Relaxed structures from a DFT study of the intrinsic stacking fault on (111) in a random zinc-blende InP0.25As0.75 alloy

They can include metastable forms and reference structures, such as a clean host or a free molecule. Learned potentials proposed many of the starting structures, and made any amorphous part.

The alloy (54 As, 72 In and 18 P atoms), relaxed in r2SCAN:
144
Lattice="12.8526 -7.4205 0 0 14.8409 0 2.1421 1.2367 21.0081" pbc="T T T"
In 12.854 -2.464 0.419
In 2.132 1.235 0.425
In 6.45 1.303 0.406
In 4.345 4.921 0.413
In 8.586 4.939 0.39
In 2.139 8.647 0.431
In 6.476 8.616 0.398
In 10.662 8.622 0.414
In 4.278 12.364 0.426
In 8.575 -2.455 0.499
In 10.711 1.306 0.499
In 12.788 4.912 0.502
As 12.823 -2.453 3.048
As 6.467 1.236 3.048
As 8.606 4.924 3.046
As 6.443 8.663 3.036
P 8.58 -2.453 3.068
As 2.138 1.221 3.062
P 10.71 1.258 3.082
As 4.291 4.939 3.052
P 12.823 4.921 3.08
As 10.701 8.642 3.059
As 2.093 8.672 3.07
As 4.279 12.374 3.059
In 12.845 -4.935 3.931
In 6.468 -1.254 3.917
In 10.668 -1.19 3.901
In 4.306 2.451 3.946
In 2.13 6.182 3.939
In 6.453 6.178 3.926
In 4.274 9.885 3.913
In 8.575 9.956 3.919
In 2.078 13.56 3.919
In 8.614 2.45 3.986
In 12.789 2.501 3.975
In 10.751 6.157 3.979
As 12.846 -4.951 6.58
As 6.446 -1.213 6.569
As 10.713 -1.204 6.553
As 4.32 2.462 6.588
P 8.595 2.476 6.574
P 12.809 2.502 6.561
P 10.724 6.142 6.563
As 2.124 6.192 6.586
As 6.454 6.167 6.565
As 4.26 9.894 6.557
As 8.578 9.895 6.563
As 2.099 13.577 6.568
In 2.153 1.225 7.448
In 10.712 1.288 7.422
In 8.623 4.913 7.399
In 10.709 8.577 7.411
In 2.062 8.702 7.414
In 6.417 8.656 7.437
In 4.286 12.38 7.44
In 8.586 -2.462 7.47
In 12.831 -2.47 7.504
In 6.501 1.269 7.494
In 12.8 4.913 7.469
In 4.289 4.952 7.457
P 12.845 -2.47 10.088
As 8.59 -2.447 10.114
As 2.159 1.232 10.092
P 6.44 1.237 10.083
As 10.716 1.233 10.074
As 4.27 4.927 10.1
As 8.578 4.93 10.051
P 12.838 4.936 10.057
As 10.726 8.64 10.057
As 2.103 8.669 10.063
As 6.414 8.667 10.079
As 4.286 12.394 10.088
In 12.862 -4.903 10.918
In 8.538 2.444 10.934
In 10.751 6.148 10.931
In 2.09 6.17 10.937
In 6.427 6.185 10.948
In 8.577 9.891 10.947
In 2.076 13.57 10.928
In 6.435 -1.177 10.978
In 10.775 -1.249 10.995
In 4.343 2.435 10.978
In 12.834 2.532 10.958
In 4.257 9.903 10.959
As 12.865 -4.935 13.559
P 6.44 -1.208 13.551
P 10.717 -1.238 13.573
As 8.56 2.444 13.57
P 4.313 2.454 13.555
As 12.846 2.461 13.601
As 2.126 6.177 13.581
As 6.414 6.178 13.589
As 10.715 6.177 13.569
As 4.267 9.914 13.6
As 8.569 9.921 13.581
As 2.156 13.606 13.573
In 10.726 -3.66 14.432
In 8.58 -0.061 14.399
In 4.34 0.024 14.393
In 2.208 3.671 14.409
In 6.396 3.676 14.433
In 6.416 11.208 14.412
In 12.801 -0.037 14.483
In 10.697 3.704 14.477
In 4.27 7.43 14.493
In 8.57 7.426 14.46
In 12.857 7.425 14.462
In 2.121 11.144 14.525
As 4.282 -0.014 17.036
As 8.593 -0.007 17.044
As 10.717 -3.705 17.073
P 12.871 0.006 17.056
As 2.147 3.728 17.052
As 6.423 3.725 17.071
As 10.736 3.7 17.118
P 4.243 7.438 17.065
As 8.558 7.417 17.099
As 12.851 7.393 17.105
P 2.125 11.109 17.095
As 6.396 11.137 17.056
In 12.853 -2.413 17.921
In 2.148 1.243 17.945
In 6.431 1.231 17.931
In 10.774 1.196 17.938
In 4.279 5.011 17.916
In 6.357 8.636 17.903
In 2.126 8.66 17.89
In 4.219 12.34 17.93
In 8.558 -2.476 17.952
In 8.578 4.937 18.004
In 12.909 4.907 18.016
In 10.711 8.657 18.004
As 6.435 8.645 20.545
As 2.113 8.681 20.543
As 8.588 -2.481 20.586
As 12.84 -2.479 20.566
As 2.124 1.205 20.584
As 6.447 1.253 20.565
As 10.74 1.255 20.584
P 12.848 4.95 20.596
As 4.303 4.959 20.552
P 8.603 4.967 20.574
P 10.715 8.622 20.573
As 4.245 12.375 20.574

The alloy (54 As, 72 In and 18 P atoms), relaxed in r2SCAN:
144
Lattice="12.8526 -7.4205 0 0 14.8409 0 -2.1421 1.2367 21.008" pbc="T T T"
In 2.129 1.234 0.414
In 6.446 1.305 0.416
In 4.346 4.919 0.417
In 8.581 4.941 0.38
In -0.005 4.954 0.426
In 2.138 8.648 0.423
In 6.473 8.616 0.407
In 10.655 8.622 0.415
In 4.274 12.364 0.425
In 8.572 -2.455 0.493
In 10.706 1.304 0.497
In 12.783 4.915 0.51
As 2.14 1.22 3.048
As 8.606 4.929 3.033
As 6.449 8.664 3.048
As 4.279 -2.467 3.058
P 8.582 -2.457 3.06
As 6.465 1.237 3.061
P 10.709 1.255 3.078
As 4.3 4.937 3.055
As -0.033 4.964 3.058
As 10.698 8.642 3.061
As 2.099 8.676 3.06
P -0.031 12.346 3.09
In 8.58 -4.881 3.932
In 6.473 -1.263 3.912
In 10.658 -1.191 3.905
In -0.002 2.473 3.926
In 2.135 6.186 3.922
In 6.462 6.175 3.936
In 4.277 9.887 3.918
In 2.084 13.569 3.921
In 4.294 2.449 3.955
In 8.619 2.462 3.976
In 10.741 6.158 3.985
In -0.062 9.918 3.964
P -0.042 9.918 6.546
As 8.586 -4.939 6.58
As 6.453 -1.229 6.562
As 10.692 -1.205 6.559
As 0.001 2.447 6.573
As 4.297 2.457 6.599
P 8.603 2.498 6.561
P 10.709 6.144 6.57
As 2.128 6.199 6.564
As 6.466 6.162 6.578
As 4.261 9.898 6.563
As 2.108 13.593 6.571
In 4.286 -2.454 7.448
In 6.51 1.268 7.428
In 10.71 1.296 7.41
In -0.02 4.941 7.44
In 4.285 4.957 7.445
In 10.715 8.576 7.427
In 2.061 8.703 7.41
In 6.422 8.656 7.434
In -0.049 12.337 7.425
In 8.577 -2.466 7.523
In 2.143 1.22 7.516
In 8.625 4.913 7.457
P 8.575 4.936 10.048
P 8.571 -2.469 10.101
As 4.303 -2.439 10.098
P 2.138 1.226 10.099
As 6.446 1.233 10.079
As 10.689 1.245 10.059
As -0.019 4.921 10.088
As 4.282 4.94 10.085
As 10.722 8.638 10.077
As 2.115 8.677 10.06
As 6.44 8.658 10.075
As -0.009 12.381 10.077
In 8.586 -4.903 10.924
In 10.667 -1.25 10.943
In 4.25 2.437 10.92
In 10.651 6.146 10.944
In 2.124 6.197 10.948
In 6.479 6.152 10.914
In 4.278 9.901 10.939
In 6.492 -1.251 10.993
In 2.141 -1.191 10.976
In 0.043 2.43 10.978
In 8.566 2.533 10.954
In -0.027 9.903 10.978
P 2.152 -1.213 13.55
As 8.585 -4.935 13.564
P 6.431 -1.24 13.571
As 10.696 -1.241 13.586
As 4.275 2.44 13.56
P 0.023 2.454 13.554
As 8.566 2.461 13.598
As 2.122 6.182 13.588
As 6.435 6.177 13.556
As 10.726 6.186 13.584
As -0.017 9.915 13.615
As 4.279 9.922 13.575
In 6.439 -3.663 14.427
In 10.777 -3.748 14.416
In 4.293 -0.063 14.394
In 0.058 0.026 14.396
In 2.111 3.676 14.423
In 4.287 7.425 14.449
In 2.133 11.208 14.422
In 8.516 -0.037 14.482
In 6.413 3.704 14.467
In 10.688 3.723 14.534
In -0.015 7.431 14.504
In 8.571 7.424 14.465
As 4.313 -0.008 17.04
As 0.004 14.829 17.038
As 6.436 -3.705 17.069
As 10.721 -3.692 17.057
P 8.589 0.006 17.055
As 2.143 3.725 17.064
As 6.456 3.7 17.11
P 10.696 3.687 17.102
P -0.037 7.439 17.073
As 4.279 7.416 17.09
As 8.569 7.393 17.106
As 2.116 11.137 17.063
In 10.719 -6.179 17.945
In 8.572 -2.413 17.919
In 2.153 1.233 17.93
In 6.491 1.197 17.936
In 10.696 1.237 17.895
In 0 5.011 17.919
In 2.081 8.634 17.905
In -0.063 12.342 17.933
In 4.298 4.936 17.998
In 8.627 4.907 18.017
In 6.428 8.659 18.001
In 4.278 12.364 17.953
As 10.677 1.257 20.546
As 2.152 8.643 20.548
As 4.299 -2.482 20.587
As 8.552 -2.48 20.564
As 2.162 1.253 20.563
As 6.448 1.256 20.583
P 8.56 4.95 20.597
As 0.016 4.962 20.555
P 4.316 4.964 20.569
P 6.425 8.625 20.57
As 10.685 8.625 20.584
As -0.046 12.378 20.575

The alloy (54 As, 72 In and 18 P atoms), relaxed in r2SCAN:
144
Lattice="12.8526 -7.4205 0 0 14.8409 0 0 -2.4735 21.008" pbc="T T T"
In 4.276 -2.483 0.419
In 12.851 -2.469 0.428
In 2.129 1.231 0.421
In 6.451 1.299 0.415
In 4.348 4.919 0.408
In 8.584 4.938 0.391
In 2.139 8.647 0.43
In 6.471 8.616 0.402
In 10.658 8.62 0.404
In 8.572 -2.459 0.503
In 10.711 1.302 0.489
In 12.784 4.909 0.514
As 10.698 -6.198 3.046
As 4.28 -2.472 3.05
As 4.298 4.944 3.044
As 8.609 4.93 3.047
As 6.443 8.669 3.043
P 8.578 -2.456 3.073
As 12.82 -2.455 3.059
As 2.135 1.22 3.057
As 6.469 1.233 3.059
P 10.714 1.258 3.068
P 12.821 4.921 3.095
As 2.098 8.683 3.069
In 8.582 -4.891 3.925
In 12.838 -4.946 3.93
In 2.09 -1.282 3.916
In 6.461 -1.265 3.921
In 10.66 -1.181 3.9
In 4.298 2.457 3.934
In 2.136 6.191 3.921
In 6.456 6.183 3.93
In 4.278 9.891 3.932
In 8.627 2.453 3.975
In 12.787 2.493 3.98
In 10.749 6.17 3.987
As 8.589 -4.959 6.572
As 12.833 -4.972 6.579
As 2.119 -1.268 6.564
As 6.432 -1.233 6.574
As 10.698 -1.189 6.551
As 4.303 2.47 6.573
P 8.615 2.483 6.56
P 12.806 2.49 6.567
As 2.131 6.205 6.563
As 6.458 6.175 6.57
P 10.722 6.164 6.572
As 4.266 9.901 6.581
In 12.833 -2.471 7.429
In 2.147 1.217 7.447
In 6.504 1.274 7.415
In 8.628 4.917 7.395
In 12.805 4.917 7.424
In 4.285 4.96 7.443
In 2.068 8.704 7.427
In 10.706 -6.259 7.488
In 4.278 -2.466 7.508
In 8.583 -2.476 7.462
In 10.711 1.291 7.466
In 6.426 8.661 7.461
As 8.595 4.94 10.046
P 10.707 -6.199 10.076
P 4.28 -2.476 10.093
As 8.576 -2.487 10.103
As 12.823 -2.475 10.073
As 2.132 1.21 10.093
As 6.443 1.232 10.063
P 10.707 1.242 10.054
As 4.273 4.96 10.084
As 2.125 8.686 10.079
As 6.441 8.686 10.107
As 0.006 12.359 10.074
In 12.802 -4.976 10.935
In 6.387 -1.265 10.924
In 10.701 -1.172 10.944
In 12.786 2.449 10.948
In 4.283 2.476 10.95
In 8.619 2.45 10.931
In 6.439 6.183 10.94
In 10.723 6.222 10.933
In 8.636 -4.977 10.994
In 2.185 -1.278 10.979
In 2.115 6.196 10.96
In 4.28 9.947 10.974
P 4.295 9.919 13.548
P 8.576 -4.956 13.572
As 12.835 -4.959 13.579
P 2.164 -1.258 13.555
As 6.414 -1.266 13.563
As 10.706 -1.247 13.591
As 4.269 2.466 13.589
As 8.575 2.469 13.568
As 2.125 6.206 13.601
As 6.429 6.208 13.577
As 10.724 6.193 13.57
As 0.014 9.899 13.587
In 6.438 -3.773 14.39
In 0.065 -0.04 14.419
In 4.25 -0.036 14.431
In 4.277 7.496 14.412
In 8.583 7.467 14.437
In 2.201 11.156 14.398
In 10.659 -3.746 14.477
In 8.555 -0.007 14.469
In 12.831 0.012 14.527
In 2.126 3.72 14.491
In 6.427 3.715 14.458
In 10.713 3.714 14.473
As 6.453 -3.713 17.037
As 2.145 11.122 17.039
P 10.731 -3.699 17.05
As 0.007 0.02 17.06
As 4.282 0.019 17.07
As 8.597 -0.007 17.112
P 12.836 -0.02 17.097
P 2.103 3.731 17.063
As 6.417 3.709 17.097
As 10.709 3.687 17.112
As 4.257 7.431 17.055
As 8.577 7.428 17.076
In 10.712 -6.117 17.921
In 4.294 -2.475 17.933
In 8.632 -2.512 17.935
In 12.839 -2.47 17.891
In 2.139 1.305 17.919
In 4.217 4.929 17.902
In 2.077 8.633 17.929
In 6.418 8.659 17.95
In 0.008 12.374 17.948
In 6.44 1.227 18.002
In 10.768 1.199 18.017
In 8.567 4.95 18.005
As 12.825 -2.457 20.544
As 4.291 4.933 20.544
As 10.695 -6.19 20.565
As 4.305 -2.46 20.567
As 8.594 -2.461 20.582
As 2.159 1.247 20.555
P 10.704 1.237 20.597
P 6.462 1.25 20.573
P 8.566 4.909 20.573
As 12.832 4.908 20.586
As 6.445 8.647 20.583
As 2.097 8.663 20.572

The alloy (54 As, 72 In and 18 P atoms), relaxed in r2SCAN:
144
Lattice="12.8526 -7.4205 0 0 14.8409 0 -2.1421 1.2367 21.0078" pbc="T T T"
In 2.128 1.236 0.426
In 6.451 1.304 0.413
In 4.349 4.915 0.414
In 8.586 4.939 0.381
In 0 4.952 0.424
In 2.14 8.647 0.428
In 6.478 8.616 0.405
In 10.658 8.619 0.411
In 4.278 12.361 0.423
In 8.571 -2.455 0.502
In 10.713 1.302 0.496
In 12.788 4.911 0.509
As 8.61 4.927 3.035
As 6.449 8.667 3.045
P 8.57 -2.449 3.07
As 2.126 1.227 3.063
As 6.466 1.244 3.057
P 10.713 1.256 3.077
As 4.298 4.932 3.053
As -0.033 4.97 3.055
As 10.693 8.639 3.057
As 2.095 8.677 3.067
P -0.028 12.343 3.089
As 4.273 12.37 3.055
In 8.582 -4.877 3.927
In 6.453 -1.252 3.908
In 10.658 -1.189 3.898
In -0.024 2.485 3.927
In 2.14 6.185 3.918
In 6.46 6.176 3.917
In 4.277 9.883 3.917
In 2.084 13.568 3.915
In 4.294 2.444 3.951
In 8.626 2.458 3.973
In 10.75 6.157 3.979
In -0.063 9.919 3.97
As 10.699 -1.208 6.544
As 6.465 6.162 6.547
P -0.043 9.919 6.549
As 8.588 -4.941 6.567
As 6.431 -1.217 6.552
As -0.021 2.461 6.568
As 4.301 2.455 6.588
P 8.618 2.487 6.551
P 10.725 6.138 6.557
As 2.133 6.192 6.552
As 4.269 9.897 6.555
As 2.114 13.589 6.558
In 6.427 -3.7 7.446
In 8.567 0.068 7.427
In 2.135 3.705 7.446
In 6.502 3.669 7.406
In 10.71 3.709 7.442
In 4.305 7.408 7.42
In 8.64 7.386 7.394
In -0.01 7.492 7.396
In 2.073 11.098 7.417
In -0.055 14.805 7.436
In 10.717 -3.681 7.498
In 4.267 -0.029 7.498
P 10.709 3.707 10.032
As -0.023 7.438 10.046
As 8.606 7.415 10.042
As 6.438 -3.684 10.088
P 10.72 -3.702 10.08
P 4.284 -0.018 10.085
As 8.559 0.008 10.074
As 2.129 3.694 10.089
As 6.456 3.681 10.053
As 4.29 7.415 10.061
As 2.114 11.143 10.068
As -0.004 14.841 10.086
In 8.623 -4.928 10.918
In 10.702 -1.277 10.931
In 4.295 2.417 10.916
In 10.72 6.111 10.937
In 2.128 6.195 10.944
In 6.446 6.175 10.924
In -0.065 9.924 10.945
In 4.277 9.897 10.938
In 2.181 -1.207 10.967
In 6.389 -1.196 10.989
In -0.054 2.493 10.977
In 8.637 2.495 10.95
As 8.588 -4.94 13.565
As 10.698 -1.252 13.584
P 2.161 -1.211 13.55
P 6.413 -1.231 13.575
As 4.28 2.44 13.563
P 0.005 2.465 13.56
As 8.578 2.458 13.601
As 2.119 6.188 13.59
As 6.426 6.182 13.57
As 10.735 6.175 13.585
As -0.026 9.919 13.596
As 4.273 9.923 13.58
In 6.437 -3.66 14.415
In 10.768 -3.747 14.441
In 4.288 -0.057 14.418
In 0.061 0.029 14.385
In 2.107 3.678 14.411
In 2.125 11.209 14.417
In 8.515 -0.041 14.472
In 6.42 3.703 14.462
In 10.693 3.72 14.546
In -0.022 7.436 14.499
In 4.28 7.429 14.461
In 8.576 7.418 14.46
P 8.586 0.005 17.048
As 0.004 14.833 17.032
As 6.434 -3.703 17.06
As 10.713 -3.689 17.076
As 4.306 -0.002 17.058
As 2.14 3.727 17.056
As 6.458 3.701 17.107
P 10.696 3.688 17.109
P -0.04 7.443 17.069
As 4.273 7.419 17.099
As 8.57 7.392 17.103
As 2.11 11.137 17.059
In 10.719 -6.181 17.947
In 8.562 -2.409 17.927
In 2.145 1.239 17.938
In 6.492 1.198 17.937
In 10.692 1.235 17.894
In 0.001 5.013 17.916
In 2.075 8.637 17.911
In -0.063 12.347 17.932
In 4.276 12.363 17.949
In 4.297 4.935 17.994
In 8.625 4.908 18.018
In 6.428 8.661 17.996
As 10.682 1.254 20.545
As 4.303 -2.484 20.583
As 8.551 -2.48 20.57
As 2.161 1.254 20.572
As 6.454 1.254 20.584
P 8.566 4.947 20.598
As 0.021 4.958 20.553
P 4.321 4.962 20.565
As 2.154 8.641 20.553
P 6.429 8.621 20.565
As 10.691 8.621 20.586
As -0.041 12.375 20.574

The alloy (54 As, 72 In and 18 P atoms), relaxed in r2SCAN:
144
Lattice="12.8526 -7.4205 0 0 14.8409 0 0 -2.4735 21.0079" pbc="T T T"
In 4.275 -2.479 0.42
In 12.851 -2.463 0.422
In 2.128 1.239 0.427
In 6.449 1.305 0.416
In 4.348 4.918 0.413
In 8.585 4.942 0.383
In 6.474 8.62 0.404
In 10.656 8.622 0.413
In 2.139 8.651 0.426
In 8.569 -2.452 0.5
In 10.713 1.303 0.497
In 12.786 4.913 0.508
As 8.61 4.926 3.037
As 6.449 8.664 3.045
As 10.695 -6.205 3.058
As 4.275 -2.476 3.053
P 8.571 -2.452 3.069
As 12.825 -2.453 3.053
As 2.128 1.222 3.064
As 6.469 1.235 3.059
P 10.717 1.252 3.078
As 4.302 4.931 3.052
P 12.823 4.919 3.088
As 2.098 8.675 3.065
In 8.582 -4.881 3.922
In 12.83 -4.937 3.929
In 2.085 -1.28 3.911
In 6.453 -1.26 3.916
In 10.662 -1.193 3.894
In 4.297 2.442 3.944
In 2.144 6.185 3.917
In 6.461 6.176 3.924
In 4.278 9.88 3.918
In 8.627 2.456 3.971
In 12.792 2.496 3.973
In 10.749 6.155 3.981
As 10.701 -1.211 6.538
P 8.617 2.492 6.548
As 12.826 -4.956 6.57
As 8.583 -4.942 6.561
As 2.112 -1.258 6.553
As 6.429 -1.224 6.562
As 4.3 2.46 6.578
P 12.814 2.499 6.553
P 10.72 6.141 6.559
As 2.137 6.199 6.551
As 6.464 6.17 6.557
As 4.269 9.897 6.556
In 12.799 -7.458 7.426
In 8.572 0.071 7.413
In 12.841 0.069 7.395
In 2.135 3.711 7.436
In 6.497 3.673 7.405
In 10.713 3.709 7.438
In 4.303 7.414 7.437
In 8.639 7.395 7.408
In 2.08 11.096 7.428
In 6.426 -3.712 7.459
In 10.703 -3.682 7.498
In 4.259 -0.022 7.484
As 12.828 0.01 10.046
P 10.715 3.706 10.027
As 6.44 -3.704 10.103
P 10.701 -3.704 10.081
As 0 -0.004 10.073
P 4.27 -0.005 10.069
As 8.57 0.01 10.055
As 2.128 3.7 10.076
As 6.445 3.685 10.051
As 4.284 7.423 10.081
As 8.605 7.43 10.061
As 2.127 11.139 10.082
In 12.793 -4.924 10.936
In 10.702 -1.283 10.935
In 6.384 -1.191 10.92
In 4.283 2.422 10.923
In 8.633 2.498 10.925
In 12.795 2.496 10.938
In 10.723 6.112 10.926
In 6.444 6.178 10.929
In 8.625 -4.923 10.988
In 2.181 -1.206 10.97
In 2.124 6.189 10.955
In 4.281 9.898 10.994
P 8.573 -4.95 13.574
As 12.831 -4.953 13.587
As 6.413 -1.254 13.565
As 10.704 -1.269 13.59
P 2.17 -1.241 13.554
As 4.269 2.466 13.575
As 8.583 2.478 13.571
As 2.126 6.204 13.603
As 6.423 6.209 13.573
As 10.726 6.171 13.57
As 0.012 9.907 13.586
P 4.295 9.913 13.57
In 6.437 -3.766 14.391
In 0.062 -0.04 14.411
In 4.253 -0.027 14.441
In 4.274 7.491 14.426
In 8.584 7.463 14.42
In 2.2 11.166 14.391
In 10.655 -3.754 14.497
In 8.561 -0.004 14.459
In 12.827 0.01 14.51
In 2.127 3.718 14.491
In 6.427 3.715 14.452
In 10.716 3.708 14.5
As 6.452 -3.712 17.039
As 2.144 11.124 17.036
P 10.729 -3.706 17.065
As 0.003 0.019 17.055
As 4.282 0.017 17.077
As 8.601 -0.009 17.104
P 12.835 -0.022 17.084
P 2.105 3.728 17.063
As 6.415 3.706 17.092
As 10.711 3.681 17.133
As 4.257 7.424 17.066
As 8.578 7.426 17.064
In 10.71 -6.125 17.927
In 4.292 -2.477 17.937
In 8.631 -2.51 17.938
In 12.84 -2.47 17.887
In 2.136 1.302 17.918
In 4.218 4.923 17.909
In 2.075 8.633 17.922
In 6.42 8.658 17.946
In 6.443 1.226 17.999
In 10.77 1.19 18.021
In 8.564 4.951 18.002
In 0.011 12.377 17.952
As 12.824 -2.45 20.54
As 10.693 -6.188 20.57
As 4.302 -2.454 20.571
As 8.594 -2.452 20.584
P 10.706 1.238 20.6
As 2.159 1.252 20.554
P 6.463 1.255 20.569
As 4.293 4.935 20.551
P 8.567 4.915 20.571
As 12.832 4.916 20.59
As 2.097 8.668 20.567
As 6.444 8.651 20.581

The alloy (54 As, 72 In and 18 P atoms), relaxed in r2SCAN:
144
Lattice="12.8526 -7.4205 0 0 14.8409 0 2.1421 1.2367 21.0081" pbc="T T T"
In 12.85 -2.466 0.42
In 2.124 1.235 0.424
In 6.448 1.304 0.416
In 4.342 4.916 0.415
In 8.583 4.936 0.382
In 2.136 8.646 0.427
In 6.476 8.615 0.403
In 10.655 8.62 0.415
In 4.273 12.361 0.421
In 8.568 -2.457 0.503
In 10.709 1.303 0.494
In 12.788 4.911 0.51
As 8.612 4.924 3.036
As 6.455 8.665 3.043
P 8.574 -2.45 3.072
As 12.825 -2.448 3.051
As 2.129 1.227 3.061
As 6.472 1.242 3.06
P 10.714 1.258 3.076
As 4.299 4.934 3.054
P 12.83 4.922 3.089
As 10.698 8.641 3.06
As 2.099 8.676 3.066
As 4.279 12.37 3.053
In 12.834 -4.93 3.93
In 6.456 -1.253 3.913
In 10.663 -1.187 3.893
In 4.298 2.445 3.944
In 2.141 6.187 3.923
In 6.463 6.175 3.918
In 4.283 9.882 3.91
In 8.585 9.963 3.928
In 2.09 13.568 3.914
In 8.628 2.457 3.982
In 12.792 2.496 3.969
In 10.75 6.156 3.973
As 10.7 -1.204 6.538
P 12.807 2.492 6.548
P 10.717 6.136 6.549
As 6.462 6.161 6.55
As 4.27 9.895 6.547
As 12.831 -4.951 6.571
As 6.432 -1.216 6.559
As 4.302 2.457 6.58
P 8.614 2.486 6.562
As 2.131 6.193 6.558
As 8.583 9.902 6.569
As 2.119 13.589 6.555
In 8.572 0.064 7.435
In 12.838 0.067 7.409
In 6.495 3.67 7.417
In 10.713 3.709 7.441
In 4.303 7.41 7.423
In 8.635 7.389 7.396
In 12.793 7.382 7.409
In 2.073 11.092 7.403
In 10.71 -3.672 7.495
In 4.27 -0.018 7.499
In 2.144 3.705 7.45
In 6.42 11.14 7.45
P 10.719 3.708 10.03
As 8.599 7.42 10.045
P 10.711 -3.688 10.076
P 4.284 -0.002 10.087
As 8.572 0.002 10.084
As 12.827 0.009 10.064
As 2.144 3.693 10.093
As 6.444 3.686 10.067
As 4.287 7.421 10.063
As 12.844 7.414 10.051
As 2.115 11.134 10.051
As 6.426 11.153 10.093
In 12.795 -4.933 10.918
In 8.638 2.501 10.929
In 12.799 2.501 10.948
In 10.72 6.117 10.923
In 6.439 6.184 10.937
In 8.619 9.921 10.919
In 2.176 13.628 10.921
In 10.708 -1.28 10.983
In 6.386 -1.194 10.975
In 4.295 2.418 10.974
In 2.135 6.192 10.953
In 4.266 9.898 10.957
As 12.854 -4.941 13.564
P 10.704 -1.252 13.57
P 6.432 -1.208 13.556
P 4.307 2.453 13.558
As 8.579 2.453 13.572
As 12.835 2.456 13.6
As 2.129 6.179 13.6
As 6.41 6.184 13.585
As 10.711 6.166 13.569
As 4.268 9.914 13.604
As 8.57 9.922 13.566
As 2.173 13.617 13.574
In 10.718 -3.667 14.443
In 8.577 -0.059 14.39
In 4.346 0.03 14.414
In 2.202 3.667 14.41
In 6.4 3.679 14.416
In 6.419 11.208 14.413
In 12.791 -0.043 14.477
In 10.703 3.705 14.504
In 4.272 7.433 14.505
In 8.57 7.428 14.454
In 12.856 7.417 14.453
In 2.118 11.146 14.509
As 8.593 -0.003 17.039
As 10.717 -3.704 17.08
As 4.288 -0.008 17.052
P 12.869 0.005 17.052
As 2.145 3.727 17.054
As 6.426 3.726 17.06
As 10.743 3.702 17.138
P 4.248 7.441 17.074
As 8.559 7.42 17.094
As 12.853 7.391 17.098
P 2.125 11.11 17.082
As 6.4 11.137 17.056
In 12.854 -2.411 17.925
In 2.146 1.243 17.947
In 6.437 1.238 17.939
In 10.773 1.192 17.942
In 4.281 5.009 17.913
In 6.362 8.638 17.91
In 2.125 8.661 17.884
In 4.219 12.339 17.925
In 8.558 -2.472 17.952
In 8.576 4.939 18.001
In 12.918 4.91 18.021
In 10.714 8.656 18.001
As 4.299 4.957 20.55
As 2.109 8.677 20.538
As 8.583 -2.483 20.585
As 12.833 -2.481 20.569
As 2.116 1.201 20.586
As 6.444 1.254 20.572
As 10.733 1.252 20.588
P 12.849 4.948 20.599
P 8.599 4.964 20.571
As 6.434 8.642 20.552
P 10.711 8.619 20.569
As 4.239 12.372 20.569
